Relaxed structures from a DFT study of Mo(CO)3 adsorbed on Mo(110)

They can include metastable forms and reference structures, such as a clean host or a free molecule. Learned potentials proposed many of the starting structures, and made any amorphous part.

A slab (C3Mo65O3), relaxed in rev-vdW-DF2 with the first 32 atoms held:
71
Lattice="10.9074 0 0 -3.6358 10.2836 0 0 0 22.5" pbc="T T F"
Mo 0 0 6
Mo 2.727 0 6
Mo 5.454 0 6
Mo 8.181 0 6
Mo -0.909 2.571 6
Mo 1.818 2.571 6
Mo 4.545 2.571 6
Mo 7.272 2.571 6
Mo -1.818 5.142 6
Mo 0.909 5.142 6
Mo 3.636 5.142 6
Mo 6.363 5.142 6
Mo -2.727 7.713 6
Mo 0 7.713 6
Mo 2.727 7.713 6
Mo 5.454 7.713 6
Mo 0.909 1.285 8.226
Mo 3.636 1.285 8.226
Mo 6.363 1.285 8.226
Mo 9.089 1.285 8.226
Mo 0 3.856 8.226
Mo 2.727 3.856 8.226
Mo 5.454 3.856 8.226
Mo 8.181 3.856 8.226
Mo -0.909 6.427 8.226
Mo 1.818 6.427 8.226
Mo 4.545 6.427 8.226
Mo 7.272 6.427 8.226
Mo -1.818 8.998 8.226
Mo 0.909 8.998 8.226
Mo 3.636 8.998 8.226
Mo 6.363 8.998 8.226
Mo 4.559 2.589 10.441
Mo 3.662 5.181 10.43
Mo 6.38 5.162 10.435
Mo 2.732 7.739 10.449
Mo 8.183 7.663 10.442
Mo -0.94 10.24 10.42
Mo 7.254 10.238 10.447
Mo 5.44 0.003 10.481
Mo 8.149 0.017 10.476
Mo 1.815 2.573 10.459
Mo 7.253 2.582 10.492
Mo 9.989 2.563 10.456
Mo -1.799 5.133 10.486
Mo 0.932 5.151 10.48
Mo 0.006 7.692 10.507
Mo 5.449 7.725 10.471
Mo 3.604 1.215 12.579
Mo 0.833 1.295 12.605
Mo 9.042 1.315 12.617
Mo 2.817 3.929 12.614
Mo 8.206 3.866 12.597
Mo 4.554 6.428 12.569
Mo 7.315 6.435 12.591
Mo 0.951 8.983 12.635
Mo 3.568 9.035 12.612
Mo 6.36 9.023 12.567
Mo 6.393 1.303 12.745
Mo 0.002 3.78 12.682
Mo 5.454 3.893 12.666
Mo 1.834 6.394 12.711
Mo -0.93 6.465 12.676
Mo -1.795 9.032 12.717
C 4.054 2.64 14.023
C 2.175 0.153 14.168
C 1.37 4.453 14.239
O 5.329 2.752 14.45
O 0.777 5.634 14.436
Mo 2.028 2.534 14.621
O 2.224 0.623 15.371

A slab (C3Mo65O3), relaxed in rev-vdW-DF2 with the first 32 atoms held:
71
Lattice="10.9074 0 0 -3.6358 10.2836 0 0 0 22.5" pbc="T T F"
Mo 0 0 6
Mo 2.727 0 6
Mo 5.454 0 6
Mo 8.181 0 6
Mo -0.909 2.571 6
Mo 1.818 2.571 6
Mo 4.545 2.571 6
Mo 7.272 2.571 6
Mo -1.818 5.142 6
Mo 0.909 5.142 6
Mo 3.636 5.142 6
Mo 6.363 5.142 6
Mo -2.727 7.713 6
Mo 0 7.713 6
Mo 2.727 7.713 6
Mo 5.454 7.713 6
Mo 0.909 1.285 8.226
Mo 3.636 1.285 8.226
Mo 6.363 1.285 8.226
Mo 9.089 1.285 8.226
Mo 0 3.856 8.226
Mo 2.727 3.856 8.226
Mo 5.454 3.856 8.226
Mo 8.181 3.856 8.226
Mo -0.909 6.427 8.226
Mo 1.818 6.427 8.226
Mo 4.545 6.427 8.226
Mo 7.272 6.427 8.226
Mo -1.818 8.998 8.226
Mo 0.909 8.998 8.226
Mo 3.636 8.998 8.226
Mo 6.363 8.998 8.226
Mo 0.005 0.019 10.449
Mo 2.775 0.018 10.45
Mo 7.268 2.556 10.438
Mo 3.62 5.127 10.443
Mo 6.349 5.102 10.442
Mo -2.727 7.715 10.45
Mo 0.016 7.734 10.438
Mo 5.497 0.006 10.452
Mo 8.184 -0.001 10.477
Mo 1.812 2.58 10.457
Mo 4.542 2.569 10.476
Mo 9.97 2.589 10.483
Mo 9.075 5.14 10.47
Mo 0.901 5.156 10.479
Mo 2.739 7.716 10.511
Mo 5.441 7.699 10.465
Mo 6.375 1.223 12.599
Mo 0.905 1.296 12.598
Mo 3.614 1.272 12.573
Mo 9.074 1.316 12.61
Mo 0.06 3.816 12.605
Mo 2.724 3.889 12.614
Mo 5.456 3.859 12.561
Mo 1.821 6.381 12.617
Mo 7.206 6.409 12.575
Mo -1.862 9.031 12.605
Mo 6.385 9.082 12.632
Mo -0.9 6.391 12.689
Mo 4.572 6.434 12.697
Mo 3.592 8.997 12.699
Mo 8.173 3.874 12.783
Mo 0.851 8.927 12.756
C 8.674 5.628 14.142
C 6.165 7.61 14.203
C -0.356 8.306 14.262
O 4.848 7.645 14.444
Mo 8.185 7.637 14.605
O 8.424 4.495 14.759
O -0.831 8.077 15.422

A slab (C3Mo65O3), relaxed in rev-vdW-DF2 with the first 32 atoms held:
71
Lattice="10.9074 0 0 -3.6358 10.2836 0 0 0 22.5" pbc="T T F"
Mo 0 0 6
Mo 2.727 0 6
Mo 5.454 0 6
Mo 8.181 0 6
Mo -0.909 2.571 6
Mo 1.818 2.571 6
Mo 4.545 2.571 6
Mo 7.272 2.571 6
Mo -1.818 5.142 6
Mo 0.909 5.142 6
Mo 3.636 5.142 6
Mo 6.363 5.142 6
Mo -2.727 7.713 6
Mo 0 7.713 6
Mo 2.727 7.713 6
Mo 5.454 7.713 6
Mo 0.909 1.285 8.226
Mo 3.636 1.285 8.226
Mo 6.363 1.285 8.226
Mo 9.089 1.285 8.226
Mo 0 3.856 8.226
Mo 2.727 3.856 8.226
Mo 5.454 3.856 8.226
Mo 8.181 3.856 8.226
Mo -0.909 6.427 8.226
Mo 1.818 6.427 8.226
Mo 4.545 6.427 8.226
Mo 7.272 6.427 8.226
Mo -1.818 8.998 8.226
Mo 0.909 8.998 8.226
Mo 3.636 8.998 8.226
Mo 6.363 8.998 8.226
Mo 1.842 2.563 10.447
Mo 0.913 5.156 10.442
Mo 3.673 5.152 10.45
Mo 8.179 7.691 10.444
Mo 7.253 10.248 10.447
Mo 4.517 10.266 10.421
Mo 5.437 0.015 10.485
Mo 4.561 2.599 10.458
Mo 7.263 2.581 10.499
Mo 9.993 2.569 10.46
Mo -1.807 5.13 10.478
Mo 6.389 5.143 10.464
Mo -0.025 7.724 10.48
Mo 2.72 7.717 10.455
Mo 5.455 7.706 10.475
Mo -0.924 10.278 10.461
Mo 0.877 1.288 12.573
Mo 6.418 1.26 12.599
Mo 2.662 3.915 12.598
Mo -0.908 6.424 12.605
Mo 1.813 6.426 12.608
Mo 4.537 6.425 12.56
Mo 7.302 6.395 12.598
Mo 0.988 8.961 12.598
Mo 3.651 9.028 12.61
Mo 6.38 8.998 12.557
Mo 9.15 1.324 12.711
Mo -0.001 3.902 12.658
Mo 8.164 3.875 12.659
Mo 3.703 1.254 12.759
Mo 5.432 3.825 12.801
Mo -1.809 9.024 12.756
C 2.269 0.424 14.148
C -0.631 2.266 14.136
C 3.858 2.979 14.262
Mo 1.89 2.417 14.617
O 4.905 3.541 14.796
O -1.586 9.571 14.764
O -0.084 2.533 15.284

A slab (C3Mo65O3), relaxed in rev-vdW-DF2 with the first 32 atoms held:
71
Lattice="10.9074 0 0 -3.6358 10.2836 0 0 0 22.5" pbc="T T F"
Mo 0 0 6
Mo 2.727 0 6
Mo 5.454 0 6
Mo 8.181 0 6
Mo -0.909 2.571 6
Mo 1.818 2.571 6
Mo 4.545 2.571 6
Mo 7.272 2.571 6
Mo -1.818 5.142 6
Mo 0.909 5.142 6
Mo 3.636 5.142 6
Mo 6.363 5.142 6
Mo -2.727 7.713 6
Mo 0 7.713 6
Mo 2.727 7.713 6
Mo 5.454 7.713 6
Mo 0.909 1.285 8.226
Mo 3.636 1.285 8.226
Mo 6.363 1.285 8.226
Mo 9.089 1.285 8.226
Mo 0 3.856 8.226
Mo 2.727 3.856 8.226
Mo 5.454 3.856 8.226
Mo 8.181 3.856 8.226
Mo -0.909 6.427 8.226
Mo 1.818 6.427 8.226
Mo 4.545 6.427 8.226
Mo 7.272 6.427 8.226
Mo -1.818 8.998 8.226
Mo 0.909 8.998 8.226
Mo 3.636 8.998 8.226
Mo 6.363 8.998 8.226
Mo -0.876 2.618 10.436
Mo 6.369 5.15 10.447
Mo -1.788 5.164 10.45
Mo 2.712 7.678 10.438
Mo -0.944 10.268 10.427
Mo 1.783 10.25 10.434
Mo 10.888 0.009 10.488
Mo 1.821 2.58 10.499
Mo 4.548 2.559 10.469
Mo 7.297 2.562 10.454
Mo 3.653 5.121 10.481
Mo 0.937 5.15 10.458
Mo -0.011 7.709 10.47
Mo 5.44 7.721 10.49
Mo 8.154 7.732 10.472
Mo 4.537 10.261 10.452
Mo 6.357 1.204 12.609
Mo 0.985 1.268 12.612
Mo 9.21 1.367 12.635
Mo 2.712 3.872 12.649
Mo 8.129 3.936 12.607
Mo -0.926 6.432 12.554
Mo 1.842 6.406 12.59
Mo 4.548 6.37 12.592
Mo 7.227 6.454 12.619
Mo -1.858 9.048 12.611
Mo 0.924 8.985 12.562
Mo 3.595 8.997 12.648
Mo 3.715 1.315 12.732
Mo 5.497 3.85 12.677
Mo 6.368 8.96 12.739
Mo 0 3.865 12.775
C 7.918 0.388 13.983
C 4.888 2.196 14.161
C 9.344 2.984 14.262
O 4.749 9.454 14.383
Mo 7.419 2.344 14.61
O -0.493 3.507 14.777
O 5.447 2.445 15.307

A slab (C3Mo65O3), relaxed in rev-vdW-DF2 with the first 32 atoms held:
71
Lattice="10.9074 0 0 -3.6358 10.2836 0 0 0 22.5" pbc="T T F"
Mo 0 0 6
Mo 2.727 0 6
Mo 5.454 0 6
Mo 8.181 0 6
Mo -0.909 2.571 6
Mo 1.818 2.571 6
Mo 4.545 2.571 6
Mo 7.272 2.571 6
Mo -1.818 5.142 6
Mo 0.909 5.142 6
Mo 3.636 5.142 6
Mo 6.363 5.142 6
Mo -2.727 7.713 6
Mo 0 7.713 6
Mo 2.727 7.713 6
Mo 5.454 7.713 6
Mo 0.909 1.285 8.226
Mo 3.636 1.285 8.226
Mo 6.363 1.285 8.226
Mo 9.089 1.285 8.226
Mo 0 3.856 8.226
Mo 2.727 3.856 8.226
Mo 5.454 3.856 8.226
Mo 8.181 3.856 8.226
Mo -0.909 6.427 8.226
Mo 1.818 6.427 8.226
Mo 4.545 6.427 8.226
Mo 7.272 6.427 8.226
Mo -1.818 8.998 8.226
Mo 0.909 8.998 8.226
Mo 3.636 8.998 8.226
Mo 6.363 8.998 8.226
Mo 2.736 0.046 10.442
Mo 4.559 2.599 10.438
Mo 5.431 7.686 10.443
Mo 8.153 7.664 10.413
Mo 4.544 10.277 10.446
Mo 0.006 0.006 10.484
Mo 5.445 0.012 10.483
Mo -0.877 2.561 10.486
Mo 1.836 2.579 10.456
Mo 7.284 2.568 10.471
Mo 0.912 5.14 10.468
Mo 3.629 5.147 10.469
Mo 6.338 5.134 10.453
Mo 9.078 5.125 10.475
Mo 0.023 7.701 10.459
Mo 2.714 7.722 10.47
Mo -1.78 8.876 12.498
Mo 3.633 1.334 12.643
Mo 6.379 1.315 12.586
Mo 0.022 3.809 12.613
Mo 2.732 3.816 12.601
Mo 5.459 3.897 12.586
Mo 8.199 3.904 12.603
Mo 1.79 6.466 12.619
Mo 4.566 6.455 12.603
Mo 3.606 9.022 12.616
Mo 6.269 9.012 12.608
Mo 9.024 1.318 12.705
Mo -0.856 6.376 12.697
Mo 7.282 6.483 12.704
Mo 0.965 9.005 12.695
Mo 0.921 1.261 12.815
C 2.33 0.077 14.066
C -2.088 7.199 14.182
O 3.666 0.058 14.346
C 10.218 0.34 14.272
Mo -2.87 9.223 14.71
O 9.31 1.079 14.808
O -2.119 7.488 15.463
